Relaxed crystal structures

NaSi2As3 (Cc), relaxed in r2SCAN:
{"group": "Cc", "cell": {"a": 6.919, "b": 12.766, "c": 6.609, "beta": 107.38}, "sites": [["Na", "4a", 0, 0.0662, 0], ["Si", "4a", 0.0312, 0.4107, -0.0822], ["Si", "4a", -0.0102, 0.7343, -0.0921], ["As", "4a", 0.4137, 0.0699, 0.0406], ["As", "4a", 0.3679, 0.3701, 0.0647], ["As", "4a", 0.3609, 0.7658, 0.0267]]}

LiMgSi3As5 (Pna21), relaxed in r2SCAN:
{"group": "Pna2_1", "cell": {"a": 6.838, "b": 20.237, "c": 6.464}, "sites": [["Li", "4a", 0.3282, 0.1048, 0.5], ["Mg", "4a", 0.1615, 0.195, 0.0014], ["Si", "4a", 0.1696, -0.0025, 0], ["Si", "4a", 0.6747, 0.094, -0.0011], ["Si", "4a", 0.8196, 0.1987, 0.5075], ["As", "4a", 0.1575, 1.001, 0.3738], ["As", "4a", 0.6785, 0.0997, 0.3716], ["As", "4a", 0.3508, 0.0879, 0.8847], ["As", "4a", 0.1457, 0.208, 0.4007], ["As", "4a", 0.8025, 0.1923, 0.8712]]}

LiSi2As3 (Cmc21), relaxed in LDA:
{"group": "Cmc2_1", "cell": {"a": 11.687, "b": 6.801, "c": 6.294}, "sites": [["Li", "4a", 0, 0.3561, 0], ["Si", "8b", 0.1652, 0.8453, 0.008], ["As", "8b", 0.1725, 0.8275, 0.3857], ["As", "4a", 0, 0.2971, 0.3844]]}

NaMg2Si4As7 (P21), relaxed in LDA:
{"group": "P2_1", "cell": {"a": 6.897, "b": 6.461, "c": 14.773, "beta": 103.96}, "sites": [["Na", "2a", 0.4026, 0.49, 0.1514], ["Mg", "2a", 0.2939, 0.0002, 0.2721], ["Mg", "2a", 0.8764, 0.0008, 0.4377], ["Si", "2a", 0.1666, 0.006, 0.9947], ["Si", "2a", 0.7532, 0.0033, 0.1399], ["Si", "2a", 0.9678, 0.5125, 0.2878], ["Si", "2a", 0.5294, 0.5136, 0.4329], ["As", "2a", 0.1431, 0.3751, 0.9898], ["As", "2a", 0.7775, 0.3712, 0.1453], ["As", "2a", 0.4192, 0.9082, 0.1222], ["As", "2a", 0.289, 0.3918, 0.3069], ["As", "2a", 0.9434, 0.8753, 0.2804], ["As", "2a", 0.8428, 0.3992, 0.4139], ["As", "2a", 0.5167, 0.8757, 0.4284]]}

LiMg2Si4As7 (P21), relaxed in LDA:
{"group": "P2_1", "cell": {"a": 6.76, "b": 6.424, "c": 14.542, "beta": 103.68}, "sites": [["Li", "2a", 0.4041, 0.5, 0.1442], ["Mg", "2a", 0.3019, -0.0019, 0.274], ["Mg", "2a", 0.875, -0.0076, 0.4339], ["Si", "2a", 0.168, -0.0026, 0.995], ["Si", "2a", 0.7441, -0.004, 0.1337], ["Si", "2a", 0.9693, 0.5038, 0.2809], ["Si", "2a", 0.53, 0.5012, 0.4251], ["As", "2a", 0.159, 0.3709, 0.0019], ["As", "2a", 0.7471, 0.3688, 0.1428], ["As", "2a", 0.4146, 0.8783, 0.123], ["As", "2a", 0.3003, 0.3978, 0.2877], ["As", "2a", 0.9422, 0.8683, 0.2744], ["As", "2a", 0.8546, 0.3922, 0.4125], ["As", "2a", 0.5156, 0.8641, 0.4339]]}

K2LiSi4As5Te2 (Cmc21), relaxed in LDA:
{"group": "Cmc2_1", "cell": {"a": 33.141, "b": 6.77, "c": 6.377}, "sites": [["Li", "4a", 0, 0.3528, 0], ["As", "4a", 0, 0.3017, 0.3807], ["Si", "8b", 0.0581, 0.8442, 0.0004], ["As", "8b", 0.0605, 0.8282, 0.3755], ["Si", "8b", 0.1168, 0.3486, 0.0027], ["As", "8b", 0.1162, 0.3215, 0.3792], ["Te", "8b", 0.1864, 0.2476, 0.9115], ["K", "8b", 0.21, 0.2442, 0.4147]]}

Rb2LiSi4As5Te2 (Cmc21), relaxed in LDA:
{"group": "Cmc2_1", "cell": {"a": 33.666, "b": 6.819, "c": 6.423}, "sites": [["Li", "4a", 0, 0.3533, 0], ["As", "4a", 0, 0.3029, 0.3792], ["Si", "8b", 0.0572, 0.8442, -0.0032], ["As", "8b", 0.0586, 0.8302, 0.3709], ["Si", "8b", 0.1134, 0.3495, -0.0006], ["As", "8b", 0.1142, 0.3229, 0.3745], ["Te", "8b", 0.1812, 0.244, 0.8995], ["Rb", "8b", 0.2113, 0.2491, 0.4031]]}

K2LiSi4As5Te2 (Cmc21), relaxed in r2SCAN:
{"group": "Cmc2_1", "cell": {"a": 33.748, "b": 6.907, "c": 6.494}, "sites": [["Li", "4a", 0, 0.3484, 0], ["As", "4a", 0, 0.3015, 0.3847], ["Si", "8b", 0.0578, 0.8429, 0.9968], ["As", "8b", 0.0609, 0.8339, 0.3697], ["Si", "8b", 0.1157, 0.3469, 0.9989], ["As", "8b", 0.1141, 0.3281, 0.3727], ["Te", "8b", 0.1851, 0.2497, 0.9176], ["K", "8b", 0.2085, 0.2433, 0.4203]]}
